Relaxed structures from a DFT study of Mn at the Σ9 (111)/(-1-15)[1-10] asymmetric tilt grain boundary in fcc Cu

They can include metastable forms and reference structures, such as a clean host or a free molecule. Learned potentials proposed many of the starting structures, and made any amorphous part.

A slab (Cu215Mn, net moment 4.2 μB), relaxed in r2SCAN with the first 36 atoms held:
216
Lattice="7.5851 0 0 0 13.1378 0 0 0 36.36" pbc="T T F"
Cu 0.634 2.524 16.839
Cu 3.162 2.524 16.839
Cu 5.69 2.524 16.839
Cu 1.898 9.424 17.022
Cu 4.426 9.424 17.022
Cu 6.955 9.424 17.022
Cu 0.634 4.901 17.358
Cu 3.162 4.901 17.358
Cu 5.69 4.901 17.358
Cu 0.634 11.555 17.568
Cu 3.162 11.555 17.568
Cu 5.69 11.555 17.568
Cu 1.898 0.599 17.704
Cu 4.426 0.599 17.704
Cu 6.955 0.599 17.704
Cu 0.634 7.413 17.713
Cu 3.162 7.413 17.713
Cu 5.69 7.413 17.713
Cu 1.898 3.541 19.184
Cu 4.426 3.541 19.184
Cu 6.955 3.541 19.184
Cu 0.634 10.026 19.457
Cu 3.162 10.026 19.457
Cu 5.69 10.026 19.457
Cu 0.634 1.389 19.61
Cu 3.162 1.389 19.61
Cu 5.69 1.389 19.61
Cu 0.634 5.734 19.612
Cu 3.162 5.734 19.612
Cu 5.69 5.734 19.612
Cu 1.898 12.249 19.642
Cu 4.426 12.249 19.642
Cu 6.955 12.249 19.642
Cu 1.898 7.91 19.709
Cu 4.426 7.91 19.709
Cu 6.955 7.91 19.709
Cu 0.651 5.755 6.514
Cu 3.184 5.761 6.51
Cu 5.704 5.762 6.51
Cu 1.919 11.885 6.475
Cu 4.445 11.905 6.484
Cu 6.971 11.884 6.476
Cu 1.914 7.951 6.795
Cu 4.441 7.955 6.8
Cu 6.969 7.951 6.795
Cu 1.933 1.242 6.983
Cu 6.962 1.242 6.982
Cu 4.447 1.258 7.022
Cu 1.925 3.798 7.567
Cu 4.443 3.789 7.587
Cu 6.961 3.798 7.568
Cu 0.653 10.052 7.57
Cu 3.182 10.062 7.575
Cu 5.709 10.062 7.576
Cu 0.652 12.673 8.371
Cu 3.177 12.71 8.38
Cu 5.711 12.709 8.38
Cu 1.916 6.176 8.528
Cu 4.444 6.168 8.531
Cu 6.971 6.176 8.528
Mn 0.651 2.048 8.985
Cu 3.197 2.056 8.99
Cu 5.692 2.057 8.99
Cu 1.917 8.56 9.15
Cu 4.446 8.561 9.152
Cu 6.974 8.56 9.15
Cu 1.917 10.963 9.689
Cu 4.441 10.971 9.688
Cu 6.966 10.963 9.689
Cu 3.172 4.418 9.761
Cu 5.71 4.418 9.761
Cu 0.649 4.453 9.781
Cu 1.923 0.29 10.43
Cu 4.44 0.306 10.423
Cu 6.957 0.29 10.431
Cu 0.649 6.897 10.569
Cu 3.178 6.884 10.564
Cu 5.706 6.884 10.564
Cu 1.922 2.723 11.127
Cu 4.438 2.715 11.111
Cu 6.955 2.722 11.127
Cu 0.647 9.301 11.183
Cu 3.176 9.295 11.182
Cu 5.704 9.296 11.182
Cu 4.436 5.146 11.826
Cu 1.91 5.154 11.836
Cu 6.962 5.154 11.836
Cu 0.643 11.704 11.755
Cu 3.176 11.699 11.76
Cu 5.694 11.7 11.76
Cu 0.643 1.033 12.5
Cu 3.174 1.031 12.51
Cu 5.697 1.031 12.51
Cu 4.437 7.618 12.65
Cu 1.909 7.62 12.653
Cu 6.965 7.62 12.653
Cu 0.641 3.456 13.187
Cu 3.175 3.456 13.193
Cu 5.692 3.455 13.192
Cu 1.904 10.01 13.233
Cu 4.432 10.004 13.237
Cu 6.96 10.01 13.233
Cu 1.901 12.434 13.774
Cu 4.43 12.432 13.778
Cu 6.96 12.434 13.774
Cu 0.64 5.858 13.874
Cu 3.17 5.858 13.872
Cu 5.695 5.857 13.872
Cu 1.903 1.811 14.591
Cu 4.433 1.812 14.598
Cu 6.962 1.811 14.591
Cu 0.64 8.385 14.807
Cu 3.168 8.383 14.807
Cu 5.698 8.383 14.807
Cu 1.901 4.141 15.294
Cu 4.43 4.143 15.3
Cu 6.958 4.141 15.294
Cu 0.632 10.786 15.259
Cu 3.16 10.784 15.259
Cu 5.689 10.784 15.258
Cu 0.638 0.06 15.726
Cu 3.165 0.059 15.727
Cu 5.695 0.059 15.727
Cu 1.9 6.534 15.863
Cu 4.429 6.535 15.862
Cu 6.957 6.534 15.863
Cu 0.639 2.891 21.511
Cu 3.168 2.891 21.511
Cu 5.696 2.891 21.511
Cu 1.903 0.658 21.645
Cu 4.432 0.657 21.645
Cu 6.96 0.658 21.645
Cu 1.903 5.021 21.62
Cu 4.431 5.021 21.62
Cu 6.96 5.021 21.62
Cu 1.904 9.425 21.642
Cu 4.433 9.425 21.642
Cu 6.961 9.425 21.642
Cu 0.639 7.205 21.716
Cu 3.167 7.205 21.715
Cu 5.696 7.205 21.715
Cu 0.639 11.578 21.662
Cu 3.168 11.578 21.662
Cu 5.696 11.578 21.662
Cu 1.913 2.143 23.637
Cu 4.441 2.143 23.637
Cu 6.969 2.143 23.637
Cu 0.647 4.309 23.67
Cu 3.175 4.309 23.67
Cu 5.704 4.309 23.67
Cu 1.911 6.487 23.738
Cu 4.439 6.487 23.738
Cu 6.967 6.487 23.738
Cu 0.648 8.693 23.722
Cu 3.176 8.692 23.722
Cu 5.705 8.692 23.722
Cu 1.911 10.877 23.722
Cu 4.439 10.877 23.721
Cu 6.968 10.877 23.722
Cu 0.647 13.072 23.698
Cu 3.176 13.072 23.698
Cu 5.704 13.072 23.698
Cu 0.647 1.405 25.727
Cu 3.175 1.405 25.727
Cu 5.704 1.405 25.727
Cu 1.911 3.587 25.738
Cu 4.439 3.587 25.737
Cu 6.968 3.587 25.738
Cu 0.647 5.765 25.781
Cu 3.175 5.765 25.781
Cu 5.704 5.765 25.781
Cu 1.911 7.96 25.786
Cu 4.44 7.96 25.785
Cu 6.968 7.96 25.786
Cu 0.647 10.152 25.783
Cu 3.175 10.152 25.782
Cu 5.703 10.152 25.782
Cu 1.911 12.347 25.767
Cu 4.439 12.347 25.767
Cu 6.967 12.347 25.767
Cu 1.921 0.68 27.8
Cu 4.449 0.68 27.8
Cu 6.978 0.68 27.8
Cu 0.655 2.864 27.798
Cu 3.184 2.864 27.798
Cu 5.712 2.864 27.798
Cu 1.92 5.046 27.827
Cu 4.448 5.046 27.827
Cu 6.977 5.046 27.827
Cu 0.656 7.237 27.84
Cu 3.185 7.237 27.84
Cu 5.713 7.237 27.84
Cu 1.92 9.429 27.839
Cu 4.448 9.428 27.839
Cu 6.977 9.429 27.839
Cu 0.656 11.622 27.826
Cu 3.184 11.621 27.826
Cu 5.713 11.621 27.826
Cu 1.924 2.137 29.845
Cu 4.453 2.137 29.844
Cu 6.981 2.137 29.845
Cu 3.189 13.089 29.85
Cu 0.66 4.319 29.862
Cu 3.188 4.319 29.862
Cu 5.716 4.319 29.862
Cu 1.925 6.509 29.879
Cu 4.453 6.509 29.879
Cu 6.981 6.509 29.879
Cu 0.66 8.702 29.881
Cu 3.188 8.702 29.881
Cu 5.717 8.702 29.881
Cu 1.924 10.896 29.871
Cu 4.453 10.896 29.871
Cu 6.981 10.896 29.871
Cu 0.661 13.09 29.85
Cu 5.718 13.089 29.85

A slab (Cu215Mn, net moment 4.3 μB), relaxed in r2SCAN with the first 36 atoms held:
216
Lattice="7.5851 0 0 0 13.1378 0 0 0 36.36" pbc="T T F"
Cu 0.634 2.524 16.839
Cu 3.162 2.524 16.839
Cu 5.69 2.524 16.839
Cu 1.898 9.424 17.022
Cu 4.426 9.424 17.022
Cu 6.955 9.424 17.022
Cu 0.634 4.901 17.358
Cu 3.162 4.901 17.358
Cu 5.69 4.901 17.358
Cu 0.634 11.555 17.568
Cu 3.162 11.555 17.568
Cu 5.69 11.555 17.568
Cu 1.898 0.599 17.704
Cu 4.426 0.599 17.704
Cu 6.955 0.599 17.704
Cu 0.634 7.413 17.713
Cu 3.162 7.413 17.713
Cu 5.69 7.413 17.713
Cu 1.898 3.541 19.184
Cu 4.426 3.541 19.184
Cu 6.955 3.541 19.184
Cu 0.634 10.026 19.457
Cu 3.162 10.026 19.457
Cu 5.69 10.026 19.457
Cu 0.634 1.389 19.61
Cu 3.162 1.389 19.61
Cu 5.69 1.389 19.61
Cu 0.634 5.734 19.612
Cu 3.162 5.734 19.612
Cu 5.69 5.734 19.612
Cu 1.898 12.249 19.642
Cu 4.426 12.249 19.642
Cu 6.955 12.249 19.642
Cu 1.898 7.91 19.709
Cu 4.426 7.91 19.709
Cu 6.955 7.91 19.709
Cu 0.638 5.72 6.449
Cu 3.191 5.718 6.449
Cu 5.707 5.727 6.51
Cu 1.916 11.896 6.487
Cu 4.447 11.902 6.489
Cu 6.97 11.901 6.489
Cu 1.91 7.99 6.725
Cu 4.43 7.926 6.802
Cu 6.973 7.926 6.802
Cu 1.918 1.238 7.034
Cu 4.448 1.255 7.038
Cu 6.973 1.255 7.038
Cu 1.914 3.748 7.575
Cu 4.439 3.773 7.599
Cu 6.974 3.772 7.6
Cu 5.708 10.047 7.567
Cu 0.647 10.064 7.569
Cu 3.185 10.064 7.569
Cu 0.649 12.706 8.388
Cu 3.182 12.705 8.388
Cu 5.708 12.703 8.391
Cu 4.463 6.147 8.528
Cu 6.953 6.147 8.528
Mn 1.915 6.203 8.478
Cu 0.651 2.046 9.006
Cu 3.178 2.047 9.006
Cu 5.707 2.051 9.006
Cu 4.443 8.549 9.147
Cu 6.977 8.548 9.147
Cu 1.917 8.606 9.151
Cu 1.913 10.992 9.695
Cu 4.44 10.961 9.685
Cu 6.97 10.961 9.684
Cu 0.641 4.407 9.775
Cu 3.183 4.407 9.774
Cu 5.705 4.406 9.78
Cu 1.913 0.312 10.427
Cu 4.441 0.303 10.426
Cu 6.969 0.303 10.425
Cu 0.639 6.896 10.58
Cu 3.189 6.897 10.579
Cu 5.706 6.882 10.572
Cu 1.91 2.713 11.113
Cu 4.441 2.703 11.119
Cu 6.964 2.703 11.119
Cu 0.645 9.303 11.186
Cu 3.177 9.304 11.186
Cu 5.704 9.294 11.18
Cu 4.437 5.145 11.834
Cu 6.964 5.146 11.835
Cu 1.908 5.152 11.824
Cu 0.641 11.708 11.755
Cu 3.172 11.709 11.755
Cu 5.699 11.704 11.751
Cu 0.643 1.03 12.509
Cu 3.17 1.03 12.509
Cu 5.699 1.024 12.512
Cu 1.909 7.624 12.658
Cu 4.442 7.623 12.665
Cu 6.961 7.623 12.664
Cu 5.698 3.45 13.184
Cu 0.643 3.452 13.183
Cu 3.168 3.451 13.183
Cu 1.904 10.014 13.235
Cu 4.433 10.011 13.234
Cu 6.96 10.011 13.234
Cu 1.902 12.434 13.777
Cu 4.43 12.431 13.776
Cu 6.96 12.431 13.776
Cu 0.641 5.855 13.87
Cu 3.167 5.855 13.87
Cu 5.697 5.854 13.872
Cu 1.904 1.812 14.596
Cu 4.432 1.811 14.594
Cu 6.961 1.811 14.594
Cu 0.64 8.385 14.809
Cu 3.168 8.384 14.808
Cu 5.697 8.387 14.819
Cu 1.901 4.142 15.293
Cu 4.429 4.14 15.293
Cu 6.958 4.14 15.293
Cu 0.633 10.785 15.26
Cu 3.16 10.785 15.26
Cu 5.689 10.786 15.259
Cu 0.638 0.059 15.727
Cu 3.166 0.059 15.727
Cu 5.694 0.059 15.727
Cu 1.901 6.534 15.861
Cu 4.429 6.533 15.861
Cu 6.957 6.533 15.861
Cu 0.64 2.891 21.511
Cu 3.168 2.891 21.511
Cu 5.696 2.891 21.511
Cu 1.903 0.658 21.645
Cu 4.432 0.658 21.645
Cu 6.96 0.658 21.645
Cu 1.903 5.021 21.62
Cu 4.432 5.021 21.62
Cu 6.96 5.021 21.62
Cu 1.904 9.425 21.642
Cu 4.433 9.425 21.643
Cu 6.961 9.425 21.642
Cu 0.639 7.205 21.716
Cu 3.167 7.205 21.716
Cu 5.696 7.205 21.715
Cu 0.639 11.578 21.663
Cu 3.168 11.578 21.663
Cu 5.696 11.578 21.662
Cu 1.913 2.143 23.637
Cu 4.441 2.143 23.637
Cu 6.97 2.143 23.637
Cu 0.647 4.309 23.671
Cu 3.175 4.309 23.671
Cu 5.704 4.309 23.671
Cu 1.911 6.488 23.738
Cu 4.439 6.487 23.738
Cu 6.967 6.487 23.738
Cu 0.648 8.693 23.722
Cu 3.176 8.693 23.722
Cu 5.705 8.692 23.722
Cu 1.911 10.877 23.722
Cu 4.44 10.877 23.722
Cu 6.968 10.877 23.722
Cu 0.647 13.072 23.698
Cu 3.176 13.072 23.698
Cu 5.704 13.072 23.698
Cu 0.647 1.405 25.727
Cu 3.176 1.405 25.727
Cu 5.704 1.405 25.727
Cu 1.911 3.587 25.738
Cu 4.44 3.587 25.738
Cu 6.968 3.587 25.738
Cu 0.647 5.765 25.781
Cu 3.176 5.765 25.782
Cu 5.704 5.765 25.782
Cu 1.912 7.96 25.786
Cu 4.44 7.96 25.786
Cu 6.968 7.96 25.786
Cu 0.647 10.152 25.783
Cu 3.175 10.152 25.783
Cu 5.703 10.152 25.783
Cu 1.911 12.347 25.768
Cu 4.439 12.347 25.767
Cu 6.968 12.347 25.768
Cu 1.921 0.68 27.801
Cu 4.449 0.68 27.801
Cu 6.978 0.68 27.801
Cu 0.656 2.864 27.799
Cu 3.184 2.864 27.799
Cu 5.713 2.864 27.799
Cu 1.92 5.046 27.828
Cu 4.449 5.046 27.828
Cu 6.977 5.046 27.828
Cu 0.657 7.237 27.841
Cu 3.185 7.237 27.841
Cu 5.713 7.237 27.841
Cu 1.92 9.429 27.84
Cu 4.449 9.429 27.84
Cu 6.977 9.429 27.84
Cu 0.656 11.622 27.827
Cu 3.185 11.622 27.827
Cu 5.713 11.622 27.826
Cu 1.925 2.137 29.845
Cu 4.453 2.137 29.845
Cu 6.982 2.137 29.845
Cu 0.66 4.319 29.863
Cu 3.188 4.319 29.863
Cu 5.717 4.319 29.863
Cu 1.925 6.509 29.879
Cu 4.453 6.509 29.879
Cu 6.982 6.509 29.879
Cu 0.66 8.702 29.882
Cu 3.189 8.702 29.882
Cu 5.717 8.702 29.882
Cu 1.925 10.897 29.872
Cu 4.453 10.897 29.872
Cu 6.981 10.897 29.872
Cu 0.661 13.089 29.851
Cu 3.19 13.089 29.851
Cu 5.718 13.089 29.851

A slab (Cu215Mn, net moment 4.5 μB), relaxed in r2SCAN with the first 36 atoms held:
216
Lattice="7.5851 0 0 0 13.1378 0 0 0 36.36" pbc="T T F"
Cu 0.634 2.524 16.839
Cu 3.162 2.524 16.839
Cu 5.69 2.524 16.839
Cu 1.898 9.424 17.022
Cu 4.426 9.424 17.022
Cu 6.955 9.424 17.022
Cu 0.634 4.901 17.358
Cu 3.162 4.901 17.358
Cu 5.69 4.901 17.358
Cu 0.634 11.555 17.568
Cu 3.162 11.555 17.568
Cu 5.69 11.555 17.568
Cu 1.898 0.599 17.704
Cu 4.426 0.599 17.704
Cu 6.955 0.599 17.704
Cu 0.634 7.413 17.713
Cu 3.162 7.413 17.713
Cu 5.69 7.413 17.713
Cu 1.898 3.541 19.184
Cu 4.426 3.541 19.184
Cu 6.955 3.541 19.184
Cu 0.634 10.026 19.457
Cu 3.162 10.026 19.457
Cu 5.69 10.026 19.457
Cu 0.634 1.389 19.61
Cu 3.162 1.389 19.61
Cu 5.69 1.389 19.61
Cu 0.634 5.734 19.612
Cu 3.162 5.734 19.612
Cu 5.69 5.734 19.612
Cu 1.898 12.249 19.642
Cu 4.426 12.249 19.642
Cu 6.955 12.249 19.642
Cu 1.898 7.91 19.709
Cu 4.426 7.91 19.709
Cu 6.955 7.91 19.709
Cu 0.651 5.728 6.536
Cu 3.179 5.728 6.536
Cu 5.708 5.728 6.536
Cu 1.917 11.898 6.501
Cu 4.445 11.898 6.5
Cu 6.974 11.898 6.501
Cu 1.913 7.932 6.805
Cu 4.441 7.932 6.805
Cu 6.97 7.932 6.805
Cu 1.919 1.253 7.047
Cu 4.447 1.253 7.047
Cu 6.975 1.253 7.047
Cu 1.914 3.771 7.612
Cu 4.442 3.771 7.612
Cu 6.97 3.771 7.612
Cu 0.653 10.05 7.573
Cu 3.182 10.05 7.573
Cu 5.71 10.05 7.573
Cu 0.652 12.705 8.397
Cu 3.18 12.705 8.397
Cu 5.709 12.705 8.397
Cu 1.916 6.164 8.546
Cu 4.444 6.164 8.545
Cu 6.972 6.164 8.546
Cu 0.651 2.051 9.014
Cu 3.179 2.051 9.014
Cu 5.708 2.051 9.014
Cu 1.918 8.556 9.154
Cu 4.446 8.556 9.154
Cu 6.974 8.556 9.154
Cu 1.913 10.964 9.688
Cu 4.442 10.964 9.688
Cu 6.97 10.964 9.688
Cu 0.648 4.418 9.776
Cu 3.177 4.418 9.776
Cu 5.705 4.418 9.776
Cu 1.913 0.307 10.43
Cu 4.441 0.307 10.43
Cu 6.969 0.307 10.43
Cu 0.649 6.886 10.574
Cu 3.178 6.886 10.574
Cu 5.706 6.886 10.574
Cu 1.91 2.714 11.117
Cu 4.438 2.714 11.117
Cu 6.966 2.714 11.117
Cu 0.647 9.298 11.183
Cu 3.176 9.298 11.183
Cu 5.704 9.298 11.183
Cu 1.908 5.148 11.834
Cu 4.436 5.148 11.834
Cu 6.964 5.148 11.834
Cu 0.642 11.706 11.753
Cu 3.171 11.706 11.753
Cu 5.699 11.706 11.753
Cu 0.642 1.031 12.51
Cu 3.171 1.031 12.511
Cu 5.699 1.031 12.511
Cu 1.908 7.621 12.656
Cu 4.436 7.621 12.656
Cu 6.965 7.621 12.656
Cu 0.641 3.452 13.186
Cu 3.169 3.452 13.186
Cu 5.697 3.452 13.186
Cu 1.904 10.011 13.233
Cu 4.432 10.011 13.233
Cu 6.961 10.011 13.233
Cu 1.902 12.432 13.775
Cu 4.43 12.432 13.775
Cu 6.958 12.432 13.775
Cu 0.639 5.856 13.872
Cu 3.168 5.856 13.872
Cu 5.696 5.856 13.872
Cu 1.903 1.812 14.595
Cu 4.432 1.812 14.595
Cu 6.96 1.812 14.595
Cu 0.64 8.385 14.807
Cu 3.168 8.385 14.808
Cu 5.697 8.385 14.808
Cu 1.901 4.142 15.294
Cu 4.429 4.142 15.294
Cu 6.958 4.142 15.294
Cu 0.633 10.785 15.259
Cu 3.161 10.785 15.258
Cu 5.689 10.785 15.259
Cu 0.638 0.058 15.726
Cu 3.166 0.059 15.726
Cu 5.694 0.059 15.726
Cu 1.901 6.534 15.861
Cu 4.429 6.534 15.861
Cu 6.957 6.534 15.862
Cu 0.639 2.892 21.51
Cu 3.167 2.892 21.51
Cu 5.696 2.892 21.51
Cu 1.903 0.658 21.644
Cu 4.431 0.657 21.644
Cu 6.96 0.658 21.644
Cu 1.903 5.022 21.62
Cu 4.431 5.021 21.62
Cu 6.96 5.022 21.62
Cu 1.904 9.424 21.644
Cu 4.433 9.424 21.643
Cu 6.961 9.424 21.644
Cu 0.639 7.206 21.718
Cu 3.167 7.205 21.717
Cu 5.696 7.205 21.716
Cu 0.639 11.577 21.662
Cu 3.167 11.577 21.662
Cu 5.697 11.577 21.662
Cu 1.913 2.144 23.635
Cu 4.441 2.144 23.635
Cu 6.97 2.144 23.635
Cu 0.647 4.311 23.669
Cu 3.175 4.311 23.67
Cu 5.704 4.311 23.67
Cu 1.91 6.49 23.741
Cu 4.439 6.488 23.739
Cu 6.968 6.489 23.741
Cu 0.648 8.693 23.728
Cu 3.176 8.692 23.725
Cu 5.705 8.692 23.725
Cu 1.911 10.877 23.723
Cu 4.44 10.877 23.719
Cu 6.97 10.877 23.722
Cu 0.648 13.073 23.696
Cu 3.176 13.072 23.695
Cu 5.705 13.072 23.695
Cu 0.647 1.405 25.724
Cu 3.174 1.405 25.723
Cu 5.704 1.405 25.723
Cu 1.911 3.587 25.735
Cu 4.439 3.588 25.736
Cu 6.967 3.587 25.735
Cu 0.647 5.767 25.783
Cu 3.175 5.767 25.783
Cu 5.703 5.767 25.783
Cu 1.911 7.961 25.795
Cu 4.439 7.96 25.788
Cu 6.968 7.961 25.794
Cu 0.646 10.151 25.79
Cu 3.174 10.153 25.781
Cu 5.704 10.153 25.781
Cu 1.91 12.347 25.765
Cu 4.439 12.348 25.761
Cu 6.968 12.347 25.765
Cu 1.919 0.678 27.797
Cu 4.449 0.681 27.795
Cu 6.977 0.678 27.797
Cu 0.655 2.861 27.795
Cu 3.183 2.862 27.794
Cu 5.711 2.863 27.794
Cu 1.919 5.042 27.824
Cu 4.448 5.047 27.829
Cu 6.976 5.041 27.824
Cu 3.184 7.239 27.846
Cu 5.713 7.238 27.846
Cu 4.448 9.435 27.831
Cu 0.655 11.621 27.827
Cu 3.186 11.626 27.819
Cu 5.71 11.625 27.819
Cu 0.656 7.242 27.86
Cu 1.914 9.428 27.858
Cu 6.981 9.428 27.858
Cu 1.924 2.137 29.843
Cu 4.452 2.137 29.844
Cu 6.981 2.137 29.843
Cu 3.195 13.106 29.848
Cu 5.711 13.106 29.848
Cu 0.659 4.31 29.861
Cu 3.193 4.303 29.863
Cu 5.711 4.302 29.862
Cu 1.942 6.473 29.883
Cu 4.453 6.497 29.889
Cu 6.963 6.472 29.884
Cu 3.212 8.7 29.885
Cu 5.692 8.7 29.885
Cu 1.941 10.934 29.874
Cu 4.452 10.906 29.869
Cu 6.964 10.934 29.874
Cu 0.66 13.101 29.852
Mn 0.66 8.703 30.126

A slab (Cu215Mn, net moment 4.6 μB), relaxed in r2SCAN with the first 36 atoms held:
216
Lattice="7.5851 0 0 0 13.1378 0 0 0 36.36" pbc="T T F"
Cu 0.634 2.524 16.839
Cu 3.162 2.524 16.839
Cu 5.69 2.524 16.839
Cu 1.898 9.424 17.022
Cu 4.426 9.424 17.022
Cu 6.955 9.424 17.022
Cu 0.634 4.901 17.358
Cu 3.162 4.901 17.358
Cu 5.69 4.901 17.358
Cu 0.634 11.555 17.568
Cu 3.162 11.555 17.568
Cu 5.69 11.555 17.568
Cu 1.898 0.599 17.704
Cu 4.426 0.599 17.704
Cu 6.955 0.599 17.704
Cu 0.634 7.413 17.713
Cu 3.162 7.413 17.713
Cu 5.69 7.413 17.713
Cu 1.898 3.541 19.184
Cu 4.426 3.541 19.184
Cu 6.955 3.541 19.184
Cu 0.634 10.026 19.457
Cu 3.162 10.026 19.457
Cu 5.69 10.026 19.457
Cu 0.634 1.389 19.61
Cu 3.162 1.389 19.61
Cu 5.69 1.389 19.61
Cu 0.634 5.734 19.612
Cu 3.162 5.734 19.612
Cu 5.69 5.734 19.612
Cu 1.898 12.249 19.642
Cu 4.426 12.249 19.642
Cu 6.955 12.249 19.642
Cu 1.898 7.91 19.709
Cu 4.426 7.91 19.709
Cu 6.955 7.91 19.709
Cu 0.644 5.691 6.521
Cu 3.19 5.692 6.521
Cu 5.709 5.711 6.527
Cu 1.918 11.899 6.492
Cu 4.448 11.918 6.485
Cu 6.974 11.918 6.485
Mn 1.916 8.001 6.615
Cu 4.476 7.929 6.797
Cu 6.942 7.929 6.797
Cu 1.919 1.249 7.046
Cu 4.448 1.256 7.049
Cu 6.975 1.255 7.048
Cu 1.915 3.76 7.614
Cu 4.449 3.756 7.621
Cu 6.966 3.756 7.622
Cu 0.637 10.087 7.588
Cu 3.2 10.087 7.587
Cu 5.711 10.066 7.569
Cu 0.652 12.704 8.397
Cu 3.182 12.704 8.397
Cu 5.709 12.699 8.395
Cu 1.917 6.162 8.53
Cu 4.442 6.16 8.536
Cu 6.974 6.16 8.537
Cu 0.652 2.047 9.018
Cu 3.179 2.046 9.018
Cu 5.708 2.041 9.024
Cu 1.918 8.556 9.14
Cu 4.444 8.557 9.146
Cu 6.977 8.558 9.146
Cu 1.914 10.965 9.695
Cu 4.445 10.967 9.699
Cu 6.967 10.967 9.699
Cu 0.648 4.415 9.775
Cu 3.178 4.415 9.775
Cu 5.705 4.418 9.777
Cu 1.913 0.304 10.432
Cu 4.441 0.304 10.433
Cu 6.971 0.303 10.433
Cu 0.652 6.885 10.561
Cu 3.177 6.885 10.561
Cu 5.707 6.887 10.565
Cu 1.91 2.714 11.117
Cu 4.439 2.713 11.119
Cu 6.966 2.713 11.119
Cu 0.646 9.296 11.182
Cu 3.177 9.296 11.182
Cu 5.704 9.295 11.181
Cu 1.908 5.148 11.831
Cu 4.435 5.15 11.831
Cu 6.965 5.15 11.831
Cu 0.643 11.704 11.757
Cu 3.171 11.705 11.757
Cu 5.699 11.706 11.76
Cu 0.642 1.032 12.512
Cu 3.171 1.032 12.511
Cu 5.699 1.031 12.513
Cu 1.908 7.619 12.647
Cu 4.436 7.619 12.65
Cu 6.966 7.619 12.65
Cu 0.641 3.453 13.186
Cu 3.17 3.453 13.186
Cu 5.698 3.454 13.186
Cu 1.904 10.009 13.232
Cu 4.433 10.009 13.234
Cu 6.96 10.01 13.234
Cu 1.902 12.432 13.777
Cu 4.429 12.432 13.777
Cu 6.96 12.432 13.777
Cu 0.64 5.858 13.871
Cu 3.168 5.858 13.871
Cu 5.696 5.858 13.871
Cu 1.904 1.812 14.596
Cu 4.433 1.812 14.597
Cu 6.961 1.812 14.597
Cu 0.64 8.383 14.803
Cu 3.168 8.383 14.803
Cu 5.697 8.383 14.804
Cu 1.901 4.143 15.294
Cu 4.43 4.142 15.294
Cu 6.958 4.142 15.294
Cu 0.632 10.784 15.258
Cu 3.16 10.783 15.258
Cu 5.689 10.784 15.26
Cu 0.638 0.059 15.727
Cu 3.166 0.058 15.727
Cu 5.695 0.058 15.727
Cu 1.901 6.535 15.862
Cu 4.429 6.535 15.862
Cu 6.957 6.535 15.862
Cu 0.639 2.891 21.511
Cu 3.168 2.891 21.511
Cu 5.696 2.891 21.511
Cu 1.903 0.657 21.645
Cu 4.432 0.657 21.645
Cu 6.96 0.657 21.645
Cu 1.903 5.021 21.62
Cu 4.432 5.02 21.62
Cu 6.96 5.021 21.62
Cu 1.904 9.425 21.642
Cu 4.433 9.425 21.642
Cu 6.961 9.425 21.642
Cu 0.639 7.205 21.716
Cu 3.167 7.205 21.716
Cu 5.696 7.205 21.715
Cu 0.639 11.578 21.662
Cu 3.168 11.578 21.663
Cu 5.696 11.578 21.662
Cu 1.913 2.143 23.638
Cu 4.441 2.143 23.637
Cu 6.97 2.143 23.637
Cu 0.647 4.309 23.671
Cu 3.175 4.309 23.671
Cu 5.704 4.309 23.671
Cu 1.91 6.487 23.738
Cu 4.439 6.487 23.738
Cu 6.967 6.487 23.738
Cu 0.648 8.692 23.722
Cu 3.176 8.692 23.722
Cu 5.705 8.692 23.722
Cu 1.911 10.877 23.722
Cu 4.44 10.877 23.722
Cu 6.968 10.877 23.722
Cu 0.647 13.072 23.698
Cu 3.176 13.072 23.698
Cu 5.704 13.072 23.698
Cu 0.647 1.405 25.727
Cu 3.176 1.405 25.727
Cu 5.704 1.405 25.727
Cu 1.911 3.586 25.738
Cu 4.44 3.586 25.738
Cu 6.968 3.586 25.738
Cu 0.647 5.765 25.781
Cu 3.175 5.765 25.781
Cu 5.704 5.765 25.782
Cu 1.911 7.96 25.786
Cu 4.44 7.96 25.786
Cu 6.968 7.96 25.786
Cu 0.647 10.152 25.783
Cu 3.175 10.152 25.783
Cu 5.703 10.152 25.783
Cu 1.911 12.347 25.767
Cu 4.439 12.347 25.767
Cu 6.967 12.347 25.767
Cu 1.921 0.679 27.801
Cu 4.449 0.679 27.801
Cu 6.978 0.679 27.801
Cu 0.656 2.864 27.799
Cu 3.184 2.864 27.799
Cu 5.712 2.864 27.799
Cu 1.92 5.046 27.828
Cu 4.448 5.046 27.828
Cu 6.977 5.046 27.828
Cu 0.657 7.237 27.841
Cu 3.185 7.237 27.841
Cu 5.713 7.237 27.841
Cu 1.92 9.428 27.84
Cu 4.448 9.428 27.84
Cu 6.977 9.428 27.84
Cu 0.656 11.621 27.826
Cu 3.185 11.621 27.827
Cu 5.713 11.621 27.827
Cu 1.925 2.136 29.845
Cu 4.453 2.136 29.845
Cu 6.981 2.136 29.845
Cu 0.66 4.319 29.863
Cu 3.188 4.319 29.863
Cu 5.716 4.319 29.863
Cu 1.925 6.508 29.879
Cu 4.453 6.508 29.879
Cu 6.981 6.508 29.879
Cu 0.66 8.701 29.882
Cu 3.188 8.701 29.882
Cu 5.717 8.701 29.882
Cu 1.924 10.896 29.872
Cu 4.453 10.896 29.872
Cu 6.981 10.896 29.872
Cu 0.661 13.089 29.851
Cu 3.189 13.089 29.851
Cu 5.718 13.089 29.851
